Relaxed structures: P63/mmc Zr(10-10) on P6/mmm CoSn(10-10)

4 cells of Zr(10-10) on 3 of CoSn(10-10), with [0001] along [1-210]; the film is strained by +1.8% and −3.3% in the plane and +0.9% along its normal. The learned potential PET-MAD placed the film on the substrate, for up to three pairs of terminations. DFT then relaxed up to 6 Å on each side of the interface, with the rest of the substrate held and the rest of the film rigid, and the same atoms of each slab alone.

The interface (Co27Sn27Zr40), relaxed in r2SCAN+rVV10:
94
Lattice="0 5.2309 0 -12.5229 0 0 0 0 40.32" pbc="T T F"
Co -8.352 0.004 7.346
Co -4.178 0.004 7.346
Co -0.004 0.004 7.346
Sn -8.348 2.62 7.322
Sn -4.174 2.62 7.322
Sn 0 2.62 7.322
Sn -10.439 0.001 8.646
Sn -6.265 0.001 8.646
Sn -2.091 0.001 8.646
Co -8.349 1.281 9.56
Co -4.175 1.281 9.56
Co -0.001 1.281 9.56
Co -8.351 3.952 9.56
Co -4.177 3.952 9.56
Co -0.003 3.952 9.56
Sn -10.437 2.617 10.266
Sn -6.263 2.617 10.266
Sn -2.088 2.617 10.266
Sn -12.519 0.002 11.807
Sn -8.345 0.002 11.807
Sn -4.17 0.002 11.807
Co -8.348 2.619 11.796
Co -4.174 2.619 11.796
Co 0 2.619 11.796
Sn -10.436 2.615 13.297
Sn -6.261 2.615 13.297
Sn -2.087 2.615 13.297
Co -8.349 1.308 14.052
Co -4.174 1.308 14.052
Co 0 1.308 14.052
Co -8.349 3.923 14.052
Co -4.174 3.923 14.052
Co 0 3.923 14.052
Sn -10.431 0 14.793
Sn -6.258 0 14.8
Sn -2.085 0 14.775
Sn -8.334 2.614 16.248
Co -12.481 0.001 16.322
Co -8.328 0 16.337
Co -4.205 0.001 16.328
Sn -12.498 2.616 16.337
Sn -4.182 2.616 16.326
Sn -2.071 0 17.715
Sn -10.407 0.001 17.814
Sn -6.264 0.001 17.852
Co -8.353 3.828 18.549
Co -4.105 1.276 18.624
Co -8.351 1.399 18.559
Co -4.105 3.959 18.626
Co -0.018 1.256 18.652
Co -0.018 3.975 18.652
Sn -2.057 2.616 19.267
Sn -10.502 2.617 19.442
Sn -6.155 2.619 19.473
Zr -11.357 0.001 20.722
Zr -5.104 0.006 20.72
Zr -1.964 0.002 20.723
Zr -8.197 5.215 20.675
Zr -3.746 2.618 21.634
Zr -0.26 2.615 21.589
Zr -9.688 2.586 22.216
Zr -6.78 2.573 22.275
Zr -3.556 5.217 23.538
Zr -0.353 5.217 23.53
Zr -9.743 5.203 23.628
Zr -6.672 5.194 23.672
Zr -1.956 2.597 24.523
Zr -11.382 2.591 24.701
Zr -5.054 2.589 24.722
Zr -8.231 2.587 24.856
Zr -11.35 5.207 26.477
Zr -8.22 5.207 26.477
Zr -5.089 5.207 26.477
Zr -1.958 5.207 26.477
Zr -9.785 2.592 27.486
Zr -6.655 2.592 27.486
Zr -3.524 2.592 27.486
Zr -0.393 2.592 27.486
Zr -9.788 5.211 29.289
Zr -6.657 5.211 29.289
Zr -3.527 5.211 29.289
Zr -0.396 5.211 29.289
Zr -11.355 2.597 30.295
Zr -8.225 2.597 30.295
Zr -5.094 2.597 30.295
Zr -1.963 2.597 30.295
Zr -11.361 5.207 32.025
Zr -8.23 5.207 32.025
Zr -5.099 5.207 32.025
Zr -1.969 5.207 32.025
Zr -9.798 2.594 33.004
Zr -6.667 2.594 33.004
Zr -3.536 2.594 33.004
Zr -0.406 2.594 33.004

The strained slab of P63/mmc Zr(10-10) alone (Zr40), relaxed in r2SCAN+rVV10:
40
Lattice="0 5.2309 0 -12.5229 0 0 0 0 25.6" pbc="T T F"
Zr -11.289 5.2 6.806
Zr -8.166 5.195 6.815
Zr -5.027 5.198 6.806
Zr -1.904 5.202 6.816
Zr -9.73 2.591 7.743
Zr -6.595 2.592 7.738
Zr -3.468 2.591 7.742
Zr -0.334 2.588 7.738
Zr -9.726 5.212 9.491
Zr -6.593 5.212 9.477
Zr -3.464 5.21 9.491
Zr -0.331 5.208 9.479
Zr -11.29 2.595 10.532
Zr -8.16 2.598 10.528
Zr -5.029 2.595 10.531
Zr -1.898 2.595 10.528
Zr -11.289 5.208 12.309
Zr -8.159 5.208 12.309
Zr -5.028 5.208 12.309
Zr -1.897 5.208 12.309
Zr -9.724 2.593 13.319
Zr -6.594 2.593 13.319
Zr -3.463 2.593 13.319
Zr -0.332 2.593 13.319
Zr -9.727 5.211 15.121
Zr -6.596 5.211 15.121
Zr -3.466 5.211 15.121
Zr -0.335 5.211 15.121
Zr -11.294 2.597 16.127
Zr -8.164 2.597 16.127
Zr -5.033 2.597 16.127
Zr -1.902 2.597 16.127
Zr -11.3 5.208 17.858
Zr -8.169 5.208 17.858
Zr -5.038 5.208 17.858
Zr -1.908 5.208 17.858
Zr -9.737 2.594 18.837
Zr -6.606 2.594 18.837
Zr -3.475 2.594 18.837
Zr -0.345 2.594 18.837

The interface (Co27Sn27Zr40), relaxed in r2SCAN+rVV10:
94
Lattice="0 5.2309 0 -12.5229 0 0 0 0 40.32" pbc="T T F"
Sn -10.439 5.23 7.217
Sn -6.265 5.23 7.217
Sn -2.09 5.23 7.217
Co -8.351 1.232 8.149
Co -4.177 1.232 8.149
Co -0.002 1.232 8.149
Co -8.352 3.998 8.149
Co -4.178 3.998 8.149
Co -0.004 3.998 8.149
Sn -10.438 2.615 8.646
Sn -6.264 2.615 8.646
Sn -2.09 2.615 8.646
Sn -12.517 0.001 10.342
Sn -8.343 0.001 10.342
Sn -4.169 0.001 10.342
Co -8.35 2.618 10.255
Co -4.176 2.618 10.255
Co -0.002 2.618 10.255
Sn -10.437 2.616 11.755
Sn -6.262 2.616 11.755
Sn -2.088 2.616 11.755
Co -8.349 1.308 12.547
Co -4.174 1.308 12.547
Co 0 1.308 12.547
Co -8.349 3.923 12.547
Co -4.174 3.923 12.547
Co 0 3.923 12.547
Sn -10.436 0 13.302
Sn -6.261 0 13.302
Sn -2.087 0 13.302
Co -4.163 0.011 14.805
Co -0.008 0.012 14.806
Sn -8.349 2.583 14.793
Sn -4.137 2.619 14.797
Sn -0.034 2.62 14.799
Co -8.348 5.214 14.798
Sn -10.45 5.224 16.329
Sn -6.244 5.223 16.327
Sn -2.084 0.002 16.366
Co -4.14 1.351 17.046
Co -0.029 1.352 17.049
Co -8.347 3.854 16.993
Co -4.148 3.889 17.023
Co -0.021 3.892 17.028
Co -8.347 1.264 17.061
Sn -10.444 2.613 17.874
Sn -6.248 2.612 17.866
Sn -2.085 2.613 18.164
Sn -12.46 5.218 19.222
Sn -4.231 5.212 19.215
Co -8.341 2.424 19.304
Sn -8.342 4.971 19.254
Co -12.41 2.679 19.442
Co -4.286 2.675 19.437
Zr -10.036 1.621 20.872
Zr -6.629 1.617 20.867
Zr -3.587 1.667 21.509
Zr -0.533 1.676 21.532
Zr -2.075 4.162 21.528
Zr -11.446 4.16 21.849
Zr -5.216 4.15 21.846
Zr -8.33 3.919 22.046
Zr -8.321 1.249 23.827
Zr -2.063 1.065 23.928
Zr -11.329 1.317 23.869
Zr -5.309 1.309 23.866
Zr -3.632 3.794 24.633
Zr -0.491 3.801 24.634
Zr -9.874 3.873 24.819
Zr -6.769 3.87 24.818
Zr -9.886 1.234 26.61
Zr -6.755 1.234 26.61
Zr -3.624 1.234 26.61
Zr -0.493 1.234 26.61
Zr -11.451 3.85 27.619
Zr -8.321 3.85 27.619
Zr -5.19 3.85 27.619
Zr -2.059 3.85 27.619
Zr -11.454 1.238 29.421
Zr -8.323 1.238 29.421
Zr -5.193 1.238 29.421
Zr -2.062 1.238 29.421
Zr -9.891 3.855 30.428
Zr -6.76 3.855 30.428
Zr -3.629 3.855 30.428
Zr -0.498 3.855 30.428
Zr -9.896 1.234 32.158
Zr -6.765 1.234 32.158
Zr -3.635 1.234 32.158
Zr -0.504 1.234 32.158
Zr -11.464 3.852 33.137
Zr -8.333 3.852 33.137
Zr -5.202 3.852 33.137
Zr -2.072 3.852 33.137
